Relaxed crystal structures

Mn5Br12 (P1), relaxed in r2SCAN+U+rVV10:
{"group": "P1", "cell": {"a": 6.559, "b": 6.586, "c": 12.314, "alpha": 77.5, "beta": 102.5, "gamma": 71.03}, "sites": [["Mn", "1a", 0, 0, 0], ["Mn", "1a", 0.1454, 0.8567, 0.3154], ["Mn", "1a", 0.3103, 0.6851, 0.6556], ["Mn", "1a", 0.2285, 0.2633, 0.4811], ["Mn", "1a", 0.4112, 0.0727, 0.8309], ["Br", "1a", 0.8283, 0.1712, 0.1558], ["Br", "1a", 0.3191, 0.6848, 0.1581], ["Br", "1a", 0.9746, 0.0229, 0.4857], ["Br", "1a", 0.4715, 0.5291, 0.486], ["Br", "1a", 0.183, 0.814, 0.8281], ["Br", "1a", 0.6685, 0.3193, 0.8262], ["Br", "1a", 0.2292, 0.2316, 0.9831], ["Br", "1a", 0.7759, 0.7617, -0.0089], ["Br", "1a", 0.3788, 0.0877, 0.3256], ["Br", "1a", 0.9111, 0.626, 0.3215], ["Br", "1a", 0.5648, 0.9225, 0.6583], ["Br", "1a", 0.0854, 0.4209, 0.6531]]}

MnBr2 (P-1), relaxed in r2SCAN+U+rVV10:
{"group": "P-1", "cell": {"a": 7.724, "b": 11.575, "c": 6.147, "alpha": 89.87, "beta": 89.94, "gamma": 120.03}, "sites": [["Mn", "1b", 0, 0, 0.5], ["Mn", "1d", 0.5, 0, 0], ["Mn", "2i", 0.0009, 0.3319, -0.003], ["Mn", "2i", 0.496, 0.3308, -0.0061], ["Br", "2i", 0.1697, 0.2258, 0.2537], ["Br", "2i", 0.1689, 0.8873, 0.2557], ["Br", "2i", 0.6617, 0.8879, 0.2571], ["Br", "2i", 0.165, 0.5541, 0.2459], ["Br", "2i", 0.6651, 0.221, 0.2365], ["Br", "2i", 0.6661, 0.5544, 0.243]]}

Mn7Br13 (P3), relaxed in r2SCAN+U+rVV10:
{"group": "P3", "cell": {"a": 10.037, "c": 6.194}, "sites": [["Mn", "1a", 0, 0, 0.5], ["Mn", "3d", 0.1558, 0.4443, -0.0019], ["Mn", "3d", 0.8558, 0.5796, -0.0038], ["Br", "3d", 0.1943, 0.2488, 0.2531], ["Br", "3d", 0.8037, 0.7595, 0.7411], ["Br", "3d", 0.4751, 0.0867, 0.2383], ["Br", "3d", 0.5245, 0.904, 0.7491], ["Br", "1c", "2/3", "1/3", 0.7551]]}

Mn7Br13 (P1), relaxed in r2SCAN+U+rVV10:
{"group": "P1", "cell": {"a": 6.581, "b": 13.7, "c": 6.182, "alpha": 89.64, "beta": 90.41, "gamma": 103.93}, "sites": [["Mn", "1a", 0, 0, 0.5], ["Mn", "1a", 0.5661, 0.1373, -0.0005], ["Mn", "1a", 0.1403, 0.2928, -0.005], ["Mn", "1a", 0.7389, 0.425, -0.0064], ["Mn", "1a", 0.2706, 0.5537, -0.0064], ["Mn", "1a", 0.8539, 0.7112, -0.0008], ["Mn", "1a", 0.4262, 0.8512, 0.0012], ["Br", "1a", 0.3362, -0.0055, 0.2503], ["Br", "1a", 0.907, 0.1514, 0.2553], ["Br", "1a", 0.4781, 0.2863, 0.2358], ["Br", "1a", 0.6176, 0.56, 0.2395], ["Br", "1a", 0.1853, 0.6999, 0.2396], ["Br", "1a", 0.7576, 0.8505, 0.2587], ["Br", "1a", 0.6623, -0.0037, 0.7525], ["Br", "1a", 0.2393, 0.1433, 0.7442], ["Br", "1a", 0.8086, 0.2815, 0.7499], ["Br", "1a", 0.3826, 0.4245, 0.7414], ["Br", "1a", 0.951, 0.5671, 0.7435], ["Br", "1a", 0.5206, 0.7088, 0.7585], ["Br", "1a", 0.0959, 0.8502, 0.7434]]}
